Relaxed structures: NiSn with Pt on 4 of 10 Ni sites and Sb on 5 of 10 Sn sites

The cell and atoms relaxed within their starting symmetry. The learned potential PET-MAD chose the sites of any additives.

The crystal (Ni6Pt4Sb5Sn5), relaxed in r2SCAN:
20
Lattice="6.5973 -0.0002 -0.0604 -0.0002 6.9899 -0.0005 -0.3401 -3.4955 7.9882" pbc="T T T"
Ni 0.007 6.973 0.004
Sn 5.581 2.338 0.684
Sb 2.167 1.23 0.862
Pt 4.508 -0.022 1.512
Ni 1.283 3.526 1.535
Sb 3.44 4.619 2.378
Sn 0.275 5.848 2.363
Pt 5.799 3.502 3.122
Ni 2.516 -0.023 3.184
Sn 1.535 2.347 3.917
Sn 4.74 1.147 3.978
Ni 3.754 3.494 4.748
Pt 0.478 0 4.82
Sb 2.84 -1.146 5.55
Sn 5.965 -2.34 5.593
Ni 4.978 -0.005 6.385
Pt 1.738 3.511 6.402
Sb 4.08 2.274 7.068
Sb 0.646 1.151 7.255
Ni 2.939 0.014 7.942
